Relaxed crystal structures

Rh3InBi2 (P6/mmm), relaxed in rev-vdW-DF2:
{"group": "P6/mmm", "cell": {"a": 5.692, "c": 4.507}, "sites": [["Rh", "3f", 0.5, 0, 0], ["In", "1a", 0, 0, 0], ["Bi", "2d", "1/3", "2/3", 0.5]]}

RhBi (P6/mmm), relaxed in rev-vdW-DF2:
{"group": "P6/mmm", "cell": {"a": 5.778, "c": 4.522}, "sites": [["Rh", "3f", 0.5, 0, 0], ["Bi", "1a", 0, 0, 0], ["Bi", "2d", "1/3", "2/3", 0.5]]}

ScCdBi (P4/nmm), relaxed in rev-vdW-DF2:
{"group": "P4/nmm", "origin": 2, "cell": {"a": 4.189, "c": 8.593}, "sites": [["Cd", "2a", 0.75, 0.25, 0], ["Sc", "2c", 0.25, 0.25, 0.3158], ["Bi", "2c", 0.25, 0.25, 0.668]]}

ZrCuBi (P4/nmm), relaxed in rev-vdW-DF2:
{"group": "P4/nmm", "origin": 2, "cell": {"a": 4.079, "c": 7.797}, "sites": [["Cu", "2a", 0.75, 0.25, 0], ["Zr", "2c", 0.25, 0.25, 0.2285], ["Bi", "2c", 0.25, 0.25, 0.647]]}

ZrAgBi (P4/nmm), relaxed in rev-vdW-DF2:
{"group": "P4/nmm", "origin": 2, "cell": {"a": 4.106, "c": 8.335}, "sites": [["Ag", "2a", 0.75, 0.25, 0], ["Zr", "2c", 0.25, 0.25, 0.2556], ["Bi", "2c", 0.25, 0.25, 0.6364]]}

PdBi2 (I4/mmm), relaxed in rev-vdW-DF2:
{"group": "I4/mmm", "cell": {"a": 3.4, "c": 12.908}, "sites": [["Pd", "2a", 0, 0, 0], ["Bi", "4e", 0, 0, 0.3633]]}

Rh3InBi2 (P63/mcm), relaxed in rev-vdW-DF2:
{"group": "P6_3/mcm", "cell": {"a": 5.699, "c": 9.004}, "sites": [["Rh", "6g", 0.4835, 0, 0.25], ["In", "2a", 0, 0, 0.25], ["Bi", "4d", "1/3", "2/3", 0]]}

YRh3Bi2 (P6/mmm), relaxed in rev-vdW-DF2:
{"group": "P6/mmm", "cell": {"a": 5.762, "c": 4.555}, "sites": [["Rh", "3f", 0.5, 0, 0], ["Y", "1a", 0, 0, 0], ["Bi", "2d", "1/3", "2/3", 0.5]]}

Rh3InBi2 (P-6m2), relaxed in rev-vdW-DF2:
{"group": "P-6m2", "cell": {"a": 5.685, "c": 4.454}, "sites": [["Rh", "3j", 0.4989, 0.5011, 0], ["Bi", "1a", 0, 0, 0], ["In", "1d", "1/3", "2/3", 0.5], ["Bi", "1f", "2/3", "1/3", 0.5]]}

Rh3InBi2 (P-6), relaxed in rev-vdW-DF2:
{"group": "P-6", "cell": {"a": 5.7, "c": 4.447}, "sites": [["Rh", "3j", 0.4719, -0.0025, 0], ["Bi", "1a", 0, 0, 0], ["In", "1d", "1/3", "2/3", 0.5], ["Bi", "1f", "2/3", "1/3", 0.5]]}

Rh3InBi2 (P-6c2), relaxed in rev-vdW-DF2:
{"group": "P-6c2", "cell": {"a": 5.697, "c": 8.903}, "sites": [["Rh", "6k", 0.4704, -0.0021, 0.25], ["Bi", "2b", 0, 0, 0.25], ["In", "2c", "1/3", "2/3", 0], ["Bi", "2e", "2/3", "1/3", 0]]}

Rh3AlBi2 (P63/mcm), relaxed in r2SCAN:
{"group": "P6_3/mcm", "cell": {"a": 5.574, "c": 8.955}, "sites": [["Rh", "6g", 0.4486, 0, 0.25], ["Al", "2a", 0, 0, 0.25], ["Bi", "4d", "1/3", "2/3", 0]]}

Rh3AlBi2 (P-62m), relaxed in r2SCAN:
{"group": "P-62m", "cell": {"a": 5.578, "c": 4.469}, "sites": [["Rh", "3f", 0.45, 0, 0], ["Al", "1a", 0, 0, 0], ["Bi", "2d", "1/3", "2/3", 0.5]]}

Rh3GaBi2 (P-62m), relaxed in r2SCAN:
{"group": "P-62m", "cell": {"a": 5.605, "c": 4.448}, "sites": [["Rh", "3f", 0.4467, 0, 0], ["Ga", "1a", 0, 0, 0], ["Bi", "2d", "1/3", "2/3", 0.5]]}

Ir3AlBi2 (P-62m), relaxed in r2SCAN:
{"group": "P-62m", "cell": {"a": 5.578, "c": 4.574}, "sites": [["Ir", "3f", 0.449, 0, 0], ["Al", "1a", 0, 0, 0], ["Bi", "2d", "1/3", "2/3", 0.5]]}

MgRh2PdBi2 (Cmmm), relaxed in r2SCAN:
{"group": "Cmmm", "cell": {"a": 5.764, "b": 9.729, "c": 4.495}, "sites": [["Mg", "2a", 0, 0, 0], ["Pd", "2b", 0.5, 0, 0], ["Rh", "4e", 0.25, 0.25, 0], ["Bi", "4j", 0, 0.3258, 0.5]]}

Rh3AlBi2 (P-62m), relaxed in rev-vdW-DF2:
{"group": "P-62m", "cell": {"a": 5.584, "c": 4.506}, "sites": [["Rh", "3f", 0.45, 0, 0], ["Al", "1a", 0, 0, 0], ["Bi", "2d", "1/3", "2/3", 0.5]]}
